Relaxed structures: amorphous Hf50Nb37Ta13 oxide

A learned potential made each cell by melting and quenching, and DFT then relaxed it at 0 K.

A cell of the glass, with its volume free (Hf16Nb12O72Ta4), relaxed in r2SCAN+rVV10:
104
Lattice="10.9109 0 0 0 10.9109 0 0 0 10.9109" pbc="T T T"
O 8.231 6.397 0.14
O 6.625 4.088 0.222
Ta 7.968 2.729 0.263
O 4.799 0.175 0.382
Hf 9.722 5.251 0.405
O 10.6 9.226 0.418
Nb 5.583 9.303 0.517
Hf 6.364 6.101 0.711
O 1.876 2.096 0.849
O 4.66 2.701 0.842
O 3.498 8.937 1.122
O 9.17 3.515 1.427
O 6.992 1.689 1.65
Nb 3.345 4.118 1.637
O 9.03 10.772 1.695
O 5.74 7.801 1.806
Nb 5.003 1.209 1.914
O 1.81 5.167 1.852
O 4.665 5.26 1.914
O 1.217 8.127 1.854
O 10.167 5.932 2.275
O 6.219 10.203 2.274
Hf 10.142 9.171 2.539
O 8.368 8.201 2.595
O 1.024 10.471 2.584
O 3.453 0.166 2.697
O 7.34 5.715 2.658
Hf 1.672 1.452 2.751
Nb 2.637 9.245 2.838
O 3.466 2.688 3.042
Nb 1.054 6.427 3.156
Hf 7.834 0.518 3.266
O 0.185 2.674 3.33
Nb 8.762 6.252 3.62
Hf 6.478 8.562 3.559
O 2.61 7.443 3.684
O 5.572 1.325 3.814
O 10.586 7.598 3.962
O 9.479 10.277 4.14
O 4.546 8.796 4.235
O 8.48 2.066 4.322
O 1.338 5.154 4.418
O 9.383 4.808 4.645
O 2.176 1.446 4.746
O 7.105 10.128 4.693
O 2.15 9.665 4.777
Nb 10.087 2.866 4.858
O 7.808 7.574 4.922
Nb 4.165 1.89 5.048
O 6.846 5.344 5.587
O 3.843 6.24 5.611
O 10.782 1.278 5.671
O 3.515 3.605 5.74
Nb 3.356 8.173 5.68
O 5.81 2.452 5.992
Hf 8.709 9.688 5.971
Ta 1.444 0.211 6.132
O 1.628 7.173 6.184
O 3.742 0.523 6.292
Hf 1.936 5.066 6.322
O 0.3 3.711 6.36
Hf 5.11 4.833 6.423
O 10.765 9.908 6.513
O 9.52 7.81 6.71
Ta 7.643 6.661 6.755
O 4.447 8.342 7.128
O 7.917 0.285 7.155
O 8.597 2.884 7.195
O 7.19 8.578 7.21
O 2.221 9.44 7.181
Nb 0.403 8.195 7.266
Ta 6.908 2.065 7.563
O 5.975 6.328 7.662
O 1.698 0.986 7.825
O 8.761 5.594 7.752
O 3.329 5.236 7.935
O 0.638 5.667 7.892
O 5.644 0.497 7.999
O 5.73 3.727 7.984
Hf 10.03 4.094 8.051
Hf 3.676 10.895 8.387
Hf 6.928 9.947 8.608
Hf 4.676 7.265 8.936
O 0.537 8.333 9.038
O 8.963 9.677 8.97
O 0.892 3.378 9.235
O 3.579 1.845 9.292
O 4.876 9.411 9.356
O 6.692 2.219 9.501
Hf 1.902 5.401 9.507
Hf 5 3.543 9.839
O 2.818 7.254 9.815
Nb 1.6 1.701 9.886
O 9.148 3.906 9.854
O 5.066 5.582 10.041
O 2.379 10.414 9.966
O 0.126 0.661 10.125
O 8.774 1.308 10.223
O 6.117 7.733 10.302
O 3.081 4.181 10.615
O 0.439 6.087 10.612
Nb 9.349 10.49 10.581
Hf 1.653 8.716 10.718
O 7.212 10.041 10.687

A cell of the glass, with its volume free (Hf15Nb11O70Ta5), relaxed in r2SCAN+rVV10:
101
Lattice="11.1898 0 0 0 11.1898 0 0 0 11.1898" pbc="T T T"
Hf 7.617 4.117 0.032
O 1.378 7.515 0.01
O 3 9.806 0.044
O 5.651 4.569 0.1
Nb 7.966 0.965 0.399
Hf 5.532 6.625 0.424
O 9.759 8.371 0.395
O 7.517 6.167 0.637
Hf 5.001 9.806 0.566
Nb 1.775 5.796 0.668
O 9.493 10.884 0.883
O 3.548 5.855 1.291
O 6.494 10.99 1.306
O 3.566 2.779 1.39
O 0.409 4.816 1.557
O 4.646 8.161 1.616
O 2.014 0.702 1.662
O 8.574 4.351 1.908
Nb 9.828 9.272 2.027
O 7.974 1.448 2.316
O 10.536 2.25 2.318
O 0.53 9.457 2.344
O 8.252 8.179 2.56
O 5.779 6.114 2.658
Hf 7.758 6.244 2.689
O 1.705 6.896 2.658
O 4.518 10.838 2.735
Nb 10.255 3.978 2.831
Hf 3.415 1.43 2.924
O 5.395 2.022 3.077
Hf 3.977 6.94 3.142
Nb 6.398 0.52 3.243
O 8.962 10.468 3.324
O 9.503 5.815 3.711
Nb 1.151 8.264 3.695
Hf 9.482 1.285 3.828
O 10.316 8.248 3.94
O 2.959 8.72 3.925
O 3.37 5.31 4.221
O 6.467 9.818 4.23
O 2.449 2.591 4.4
O 9.452 3.199 4.386
O 0.394 4.691 4.388
O 2.79 0.03 4.569
O 0.108 0.83 4.553
Hf 8.282 8.969 4.633
O 7.614 1.183 4.785
O 7.406 7.058 4.765
O 4.886 7.652 4.927
Hf 4.451 9.829 4.874
Nb 2.099 4.298 4.999
O 5.274 0.557 5.212
Ta 10.336 6.412 5.314
O 0.926 7.067 5.333
Ta 1.436 0.536 5.781
O 9.012 10.375 5.896
O 5.385 3.079 6.046
Ta 6.039 6.735 6.237
O 9.505 7.845 6.268
O 0.781 10.099 6.385
Nb 6.564 1.235 6.469
O 9.957 5.184 6.673
O 7.231 5.257 6.687
O 4.077 9.864 6.797
O 2.483 4.217 6.863
O 2.994 1.382 7.005
O 0.559 1.847 7.021
O 4.598 5.79 7.041
O 7.909 2.519 7.157
Hf 10.141 9.534 7.216
Nb 4.079 2.975 7.273
O 6.415 8.033 7.459
O 6.735 10.869 7.45
Nb 8.502 4.23 7.624
O 5.257 1.614 8.087
Hf 3.989 11.14 8.29
O 10.132 0.103 8.595
O 10.056 3.394 8.618
O 2.39 7.575 8.55
Ta 10.954 1.81 8.676
Hf 3.388 5.805 8.68
O 8.742 8.993 8.666
O 2.211 10.514 8.948
O 4.136 3.803 9.029
O 11.173 8.752 8.95
Hf 6.803 9.374 8.986
O 7.881 4.668 9.325
Nb 1.678 8.778 9.746
O 5.132 10.315 9.695
O 4.607 6.617 9.864
O 0.958 1.756 10.1
O 2.092 5.07 10.193
Hf 9.784 9.851 10.236
O 7.872 10.844 10.155
O 3.597 1.165 10.279
O 6.297 8.468 10.828
O 0.507 10.324 10.833
Hf 4.545 2.895 10.93
O 8.922 2.434 10.992
Ta 1.987 0.337 11.052
O 6.434 2.21 11.151

A cell of the glass, with its volume free (Hf16Nb12O72Ta4), relaxed in r2SCAN+rVV10:
104
Lattice="11.5635 0 0 0 11.5635 0 0 0 11.5635" pbc="T T T"
O 5.12 10.722 0.004
O 4.59 7.427 0.146
O 10.144 0.543 0.176
O 7.159 3.245 0.167
O 8.198 5.657 0.242
O 2.703 11.113 0.306
O 7.374 0.43 0.406
Nb 10.175 10.027 0.535
Hf 0.905 0.532 0.583
Nb 1.64 5.166 0.588
Hf 9.92 6.638 0.898
Nb 5.12 3.461 0.952
O 3.305 4.091 1.1
O 11.048 8.342 1.052
Ta 4.071 0.588 1.259
O 2.36 1.452 1.713
O 9.07 2.59 1.658
Hf 8.035 4.345 1.708
Hf 1.417 8.641 1.737
O 3.361 9.056 1.708
O 0.897 3.794 1.792
O 1.77 6.529 1.802
O 0.589 10.497 2.032
O 9.964 4.968 2.074
O 11.458 1.35 2.228
O 6.145 4.415 2.25
O 6.512 8.946 2.281
O 4.527 2.293 2.395
O 8.909 7.527 2.363
O 9.609 10.368 2.404
O 4.565 11.209 2.763
Hf 10.773 3.179 2.883
Hf 2.562 3.096 3.016
Hf 4.825 9.25 3.111
Hf 8.187 9.114 3.227
O 2.981 4.917 3.628
Hf 11.13 11.457 3.575
O 1.381 8.135 3.674
O 4.115 7.451 3.793
O 7.486 11.138 4.047
Nb 2.513 6.639 4.109
O 9.795 1.387 4.159
O 0.75 3.106 4.279
O 9.988 4.131 4.517
O 3.196 2.353 4.825
O 1.047 0.259 4.877
O 5.495 9.527 5.009
O 8.112 8.515 5.161
O 10.066 10.66 5.232
Nb 8.525 0.396 5.254
O 0.829 5.737 5.256
Ta 11.281 4.134 5.844
Nb 2.101 1.393 5.894
O 2.764 6.941 6.038
O 11.171 8.147 6.068
O 3.501 0.117 6.253
Nb 6.701 9.117 6.309
O 7.904 1.641 6.497
O 0.901 2.784 6.78
Ta 0.86 7.069 6.824
O 8.018 10.582 6.79
O 5.973 7.555 6.937
Hf 9.827 9.415 6.889
O 9.923 3.507 7.087
O 11.222 5.563 7.304
Hf 4.023 7.779 7.501
O 4.801 9.801 7.518
O 2.013 8.548 7.643
O 8.54 8.262 7.897
O 2.166 1.124 8.007
Nb 3.762 11.263 8.093
Hf 8.715 2.408 8.169
O 11.029 9.9 8.314
O 4.046 6.005 8.366
O 10.526 1.376 8.555
O 7.019 3.526 8.667
Nb 0.59 2.166 8.811
O 0.436 7.188 8.843
O 5.187 0.492 9.021
O 8.738 5.598 9.094
O 0.35 3.93 9.281
Hf 10.763 5.63 9.357
Hf 0.974 9.139 9.39
O 2.713 10.333 9.381
O 4.177 8.192 9.476
O 7.95 0.975 9.648
Hf 8.086 7.844 9.72
O 6.894 9.697 9.666
O 6.538 6.518 9.81
Nb 7.349 4.631 10.061
O 9.112 3.225 10.222
Nb 4.467 6.296 10.216
Nb 6.482 11.346 10.298
O 1.102 1.655 10.539
O 9.888 7.248 10.457
O 2.7 5.586 10.668
O 5.359 4.619 10.832
O 0.104 10.376 10.944
O 1.823 8.462 11.185
Hf 3.709 9.22 11.192
O 8.762 9.282 11.282
O 11.48 5.526 11.384
Ta 8.671 1.706 11.464
O 4.985 1.775 11.556

A cell of the glass, with its volume free (Hf16Nb12O72Ta4), relaxed in r2SCAN+rVV10:
104
Lattice="11.2552 0 0 0 11.2552 0 0 0 11.2552" pbc="T T T"
Ta 10.466 6.151 0.001
O 1.117 5.767 0.085
O 8.483 6.536 0.094
O 2.343 9.498 0.242
O 10.084 4.26 0.416
Ta 5.301 4.875 0.407
O 3.665 6.116 0.676
O 6.413 10.972 0.9
O 1.883 0.974 0.968
O 2.423 3.738 0.996
Ta 3.503 8.104 0.953
O 7.356 8.527 1.129
Hf 3.633 2.054 1.302
Nb 11.213 0.369 1.421
O 6.287 6.03 1.564
O 9.256 0.364 1.787
O 11.047 2.299 1.844
Hf 9.106 3.076 1.809
O 4.973 3.605 1.796
O 10.351 6.798 1.846
Nb 1.967 5.347 2.047
Nb 8.339 7.108 2.023
O 0.213 9.92 2.026
O 1.729 7.331 2.163
Hf 7.761 10.356 2.182
O 8.475 4.943 2.347
O 4.216 8.701 2.409
O 3.915 0.843 2.759
O 7.313 2.651 2.828
O 9.14 8.765 2.816
O 0.687 4.486 3.108
Hf 0.114 8.287 3.095
O 3.339 5.2 3.173
Hf 6.61 4.755 3.316
O 0.951 0.827 3.525
O 7.491 6.796 3.67
Nb 0.322 2.677 3.825
O 9.759 2.937 3.797
O 7.065 11.165 3.914
O 2.56 2.664 4.322
Hf 2.854 0.596 4.396
Nb 6.682 1.791 4.438
O 5.468 3.311 4.461
O 1.035 9.285 4.546
O 5.255 5.781 4.59
O 10.551 7.426 4.831
O 5.584 8.751 4.813
Hf 3.64 4.237 4.95
O 7.823 4.686 4.981
O 5.05 0.902 5.094
Hf 8.842 6.465 5.216
O 1.914 5.263 5.476
O 3.561 10.236 5.552
O 0.156 2.426 5.764
Nb 5.601 10.395 5.761
Nb 5.461 7.144 5.896
O 7.588 2.224 5.961
O 7.586 7.645 6.103
Hf 0.244 8.879 6.285
O 2.325 0.962 6.446
O 7.4 10.457 6.592
O 10.996 10.873 6.595
O 3.81 6.869 6.651
Hf 7.67 4.062 6.949
O 9.214 5.5 6.949
O 3.749 4.225 6.96
O 6.282 5.655 7.093
Nb 0.437 1.19 7.161
Nb 2.032 5.744 7.245
O 0.534 7.001 7.329
O 9.631 8.623 7.305
O 5.756 8.558 7.386
O 1.912 9.23 7.359
Nb 3.051 10.681 7.53
O 4.948 10.996 7.47
Nb 7.607 8.93 7.678
O 1.315 4.347 8.213
O 6.212 3.443 8.312
Hf 9.965 6.851 8.344
Hf 4.888 4.993 8.422
O 10.605 1.792 8.514
O 8.709 3.376 8.59
O 1.727 0.478 8.725
O 8.029 7.274 8.851
O 3.089 5.926 8.982
O 3.586 10.283 9.415
O 6.505 0.802 9.53
O 10.361 5.154 9.463
O 7.031 9.448 9.53
Hf 7.279 2.518 9.789
Ta 10.305 3.202 9.862
O 5.794 6.02 10.038
O 10.635 7.61 10.088
O 4.171 3.9 10.217
Hf 2.185 4.466 10.19
O 0.849 2.95 10.294
Hf 5.493 10.668 10.414
Hf 6.874 7.647 10.539
Nb 2.169 11.143 10.593
O 9.046 2.175 10.929
O 0.189 11.156 10.868
O 3.996 0.861 10.99
O 4.995 8.544 11.002
O 6.816 3.749 11.242
